Relaxed structures from a DFT study of PtCl(CO) adsorbed on Si-terminated PtSi(011) (axes b < a < c)

They can include metastable forms and reference structures, such as a clean host or a free molecule. Learned potentials proposed many of the starting structures, and made any amorphous part.

A slab (CClOPt49Si48), relaxed in rev-vdW-DF2 with the first 48 atoms held:
100
Lattice="13.2958 0 0 -5.9615 11.8844 0 0 0 25" pbc="T T F"
Si 6.135 1.099 6
Si 12.101 1.52 6
Si 1.321 4.07 6
Si 7.286 4.491 6
Si -3.494 7.041 6
Si 2.472 7.462 6
Si 4.988 10.012 6
Si -2.342 10.433 6
Pt 3.877 0.831 6.859
Pt 8.06 2.352 6.859
Pt -0.938 3.802 6.859
Pt 3.245 5.323 6.859
Pt 7.544 6.773 6.859
Pt -1.569 8.294 6.859
Pt 2.729 9.744 6.859
Pt 6.912 11.265 6.859
Pt 10.164 0.376 7.21
Pt 1.167 1.826 7.21
Pt 5.35 3.347 7.21
Pt 9.648 4.797 7.21
Pt 0.535 6.318 7.21
Pt 4.834 7.768 7.21
Pt -4.279 9.289 7.21
Pt 0.019 10.739 7.21
Si 7.906 0.108 8.069
Si 10.422 2.658 8.069
Si 3.091 3.079 8.069
Si 5.607 5.629 8.069
Si -1.723 6.051 8.069
Si 0.793 8.601 8.069
Si 6.758 9.022 8.069
Si -4.021 11.572 8.069
Si 4.608 0.151 9.099
Si 7.124 2.701 9.099
Si -0.206 3.122 9.099
Si 2.31 5.672 9.099
Si 8.275 6.093 9.099
Si -2.505 8.643 9.099
Si 3.461 9.065 9.099
Si 5.977 11.615 9.099
Pt 0.567 0.984 9.958
Pt 4.866 2.433 9.958
Pt 9.049 3.955 9.958
Pt 0.051 5.405 9.958
Pt 4.234 6.926 9.958
Pt 8.533 8.376 9.958
Pt -0.58 9.897 9.958
Pt 3.719 11.347 9.958
Pt 6.955 0.474 10.263
Pt 11.176 1.972 10.267
Pt 2.126 3.438 10.263
Pt 6.352 4.921 10.3
Pt -2.673 6.416 10.267
Pt 1.542 7.913 10.263
Pt 5.8 9.386 10.278
Pt -3.27 10.874 10.254
Si 2.842 1.293 11.084
Si 8.946 1.638 11.131
Si -1.967 4.27 11.122
Si 4.104 4.63 11.078
Si 6.539 7.243 11.093
Si -0.684 7.577 11.128
Si 1.696 10.217 11.124
Si 7.796 10.558 11.122
Si -0.424 1.226 12.293
Si 5.561 1.647 12.286
Si 8.052 4.194 12.284
Si 0.731 4.622 12.284
Si 3.207 7.192 12.27
Si 9.227 7.602 12.281
Si -1.559 10.133 12.281
Si 4.377 10.584 12.285
Pt 10.544 1 13.05
Pt 10.043 5.4 13.036
Pt -3.888 9.908 13.029
Pt 1.553 2.421 13.098
Pt 5.729 3.954 13.129
Pt 0.901 6.938 13.062
Pt 5.211 8.395 13.059
Pt 0.403 11.353 13.06
Pt 3.574 0.427 13.162
Pt 7.848 1.916 13.221
Pt -1.211 3.404 13.204
Pt 3.022 4.896 13.171
Pt 7.289 6.381 13.173
Pt -1.787 7.851 13.212
Pt 2.43 9.359 13.21
Pt 6.685 10.812 13.199
Si 5.015 6.223 14.012
Si 3.806 2.7 14.072
Si 1.287 0.155 14.158
Si 9.799 3.162 14.172
Si -0.987 5.695 14.172
Si 7.514 8.677 14.176
Si 0.148 9.098 14.181
Si 2.679 11.647 14.184
Pt 4.695 4.72 15.676
Cl 4.23 2.215 16.163
C 4.479 5.73 17.234
O 4.341 6.409 18.152

A slab (CClOPt49Si48), relaxed in rev-vdW-DF2 with the first 48 atoms held:
100
Lattice="13.2958 0 0 -5.9615 11.8844 0 0 0 25" pbc="T T F"
Si 6.135 1.099 6
Si 12.101 1.52 6
Si 1.321 4.07 6
Si 7.286 4.491 6
Si -3.494 7.041 6
Si 2.472 7.462 6
Si 4.988 10.012 6
Si -2.342 10.433 6
Pt 3.877 0.831 6.859
Pt 8.06 2.352 6.859
Pt -0.938 3.802 6.859
Pt 3.245 5.323 6.859
Pt 7.544 6.773 6.859
Pt -1.569 8.294 6.859
Pt 2.729 9.744 6.859
Pt 6.912 11.265 6.859
Pt 10.164 0.376 7.21
Pt 1.167 1.826 7.21
Pt 5.35 3.347 7.21
Pt 9.648 4.797 7.21
Pt 0.535 6.318 7.21
Pt 4.834 7.768 7.21
Pt -4.279 9.289 7.21
Pt 0.019 10.739 7.21
Si 7.906 0.108 8.069
Si 10.422 2.658 8.069
Si 3.091 3.079 8.069
Si 5.607 5.629 8.069
Si -1.723 6.051 8.069
Si 0.793 8.601 8.069
Si 6.758 9.022 8.069
Si -4.021 11.572 8.069
Si 4.608 0.151 9.099
Si 7.124 2.701 9.099
Si -0.206 3.122 9.099
Si 2.31 5.672 9.099
Si 8.275 6.093 9.099
Si -2.505 8.643 9.099
Si 3.461 9.065 9.099
Si 5.977 11.615 9.099
Pt 0.567 0.984 9.958
Pt 4.866 2.433 9.958
Pt 9.049 3.955 9.958
Pt 0.051 5.405 9.958
Pt 4.234 6.926 9.958
Pt 8.533 8.376 9.958
Pt -0.58 9.897 9.958
Pt 3.719 11.347 9.958
Pt 6.951 0.471 10.261
Pt 11.174 1.963 10.259
Pt 2.137 3.443 10.264
Pt 6.359 4.941 10.267
Pt -2.677 6.413 10.262
Pt 1.539 7.906 10.282
Pt 5.806 9.386 10.267
Pt -3.272 10.883 10.268
Si 2.84 1.304 11.125
Si 8.94 1.644 11.118
Si -1.966 4.26 11.097
Si 4.128 4.611 11.128
Si 6.512 7.243 11.119
Si -0.706 7.603 11.102
Si 1.717 10.215 11.11
Si 7.798 10.548 11.127
Si -0.419 1.216 12.283
Si 5.523 1.66 12.285
Si 8.043 4.188 12.291
Si 0.737 4.622 12.292
Si 3.225 7.171 12.283
Si 9.205 7.605 12.292
Si -1.608 10.158 12.279
Si 4.391 10.567 12.284
Pt 10.549 0.988 13.032
Pt 10.015 5.41 13.037
Pt 5.204 8.376 13.041
Pt 0.389 11.347 13.028
Pt 1.539 2.438 13.06
Pt 5.723 3.962 13.051
Pt 0.911 6.94 13.054
Pt -3.914 9.906 13.075
Pt 3.569 0.442 13.211
Pt 7.827 1.894 13.195
Pt -1.254 3.382 13.208
Pt 3.029 4.881 13.217
Pt 7.247 6.375 13.198
Pt -1.785 7.886 13.229
Pt 2.442 9.364 13.216
Pt 6.688 10.815 13.204
Si -1.056 5.625 14.022
Si 0.165 9.149 14.103
Si 1.287 0.179 14.187
Si 3.821 2.727 14.169
Si 9.758 3.126 14.183
Si 4.967 6.128 14.165
Si 7.473 8.659 14.175
Si 2.691 11.652 14.158
Pt -0.529 7.064 15.691
Cl -0.128 9.571 16.228
C -0.32 5.999 17.215
O -0.208 5.29 18.114

A slab (CClOPt49Si48), relaxed in rev-vdW-DF2 with the first 48 atoms held:
100
Lattice="13.2958 0 0 -5.9615 11.8844 0 0 0 25" pbc="T T F"
Si 6.135 1.099 6
Si 12.101 1.52 6
Si 1.321 4.07 6
Si 7.286 4.491 6
Si -3.494 7.041 6
Si 2.472 7.462 6
Si 4.988 10.012 6
Si -2.342 10.433 6
Pt 3.877 0.831 6.859
Pt 8.06 2.352 6.859
Pt -0.938 3.802 6.859
Pt 3.245 5.323 6.859
Pt 7.544 6.773 6.859
Pt -1.569 8.294 6.859
Pt 2.729 9.744 6.859
Pt 6.912 11.265 6.859
Pt 10.164 0.376 7.21
Pt 1.167 1.826 7.21
Pt 5.35 3.347 7.21
Pt 9.648 4.797 7.21
Pt 0.535 6.318 7.21
Pt 4.834 7.768 7.21
Pt -4.279 9.289 7.21
Pt 0.019 10.739 7.21
Si 7.906 0.108 8.069
Si 10.422 2.658 8.069
Si 3.091 3.079 8.069
Si 5.607 5.629 8.069
Si -1.723 6.051 8.069
Si 0.793 8.601 8.069
Si 6.758 9.022 8.069
Si -4.021 11.572 8.069
Si 4.608 0.151 9.099
Si 7.124 2.701 9.099
Si -0.206 3.122 9.099
Si 2.31 5.672 9.099
Si 8.275 6.093 9.099
Si -2.505 8.643 9.099
Si 3.461 9.065 9.099
Si 5.977 11.615 9.099
Pt 0.567 0.984 9.958
Pt 4.866 2.433 9.958
Pt 9.049 3.955 9.958
Pt 0.051 5.405 9.958
Pt 4.234 6.926 9.958
Pt 8.533 8.376 9.958
Pt -0.58 9.897 9.958
Pt 3.719 11.347 9.958
Pt 6.947 0.469 10.259
Pt 11.173 1.968 10.262
Pt 2.139 3.441 10.268
Pt 6.361 4.939 10.264
Pt -2.678 6.406 10.282
Pt 1.545 7.91 10.261
Pt 5.806 9.386 10.267
Pt -3.268 10.884 10.267
Si 2.838 1.301 11.127
Si 8.931 1.638 11.097
Si -1.943 4.263 11.103
Si 4.132 4.608 11.125
Si 6.512 7.243 11.128
Si -0.695 7.6 11.11
Si 1.702 10.214 11.118
Si 7.795 10.555 11.119
Si -0.424 1.24 12.292
Si 5.515 1.657 12.283
Si 8.042 4.217 12.292
Si 0.745 4.603 12.279
Si 3.247 7.166 12.285
Si 9.204 7.584 12.283
Si -1.58 10.148 12.284
Si 4.377 10.553 12.291
Pt 10.547 0.98 13.037
Pt 0.912 6.921 13.029
Pt -3.903 9.893 13.041
Pt 0.393 11.357 13.032
Pt 1.553 2.429 13.075
Pt 5.73 3.954 13.059
Pt 10.034 5.412 13.054
Pt 5.216 8.377 13.05
Pt 3.573 0.429 13.204
Pt 7.826 1.881 13.207
Pt -1.207 3.428 13.232
Pt 3.035 4.874 13.21
Pt 7.245 6.382 13.217
Pt -1.781 7.868 13.216
Pt 2.424 9.331 13.195
Pt 6.689 10.823 13.198
Si 9.741 3.064 14.023
Si -0.953 5.737 14.103
Si 1.295 0.164 14.175
Si 3.823 2.716 14.187
Si 4.964 6.123 14.168
Si 7.49 8.673 14.165
Si 0.153 9.115 14.158
Si 2.659 11.61 14.183
Pt 10.789 4.179 15.692
Cl -0.451 5.67 16.23
C 9.738 3.902 17.216
O 9.051 3.692 18.114
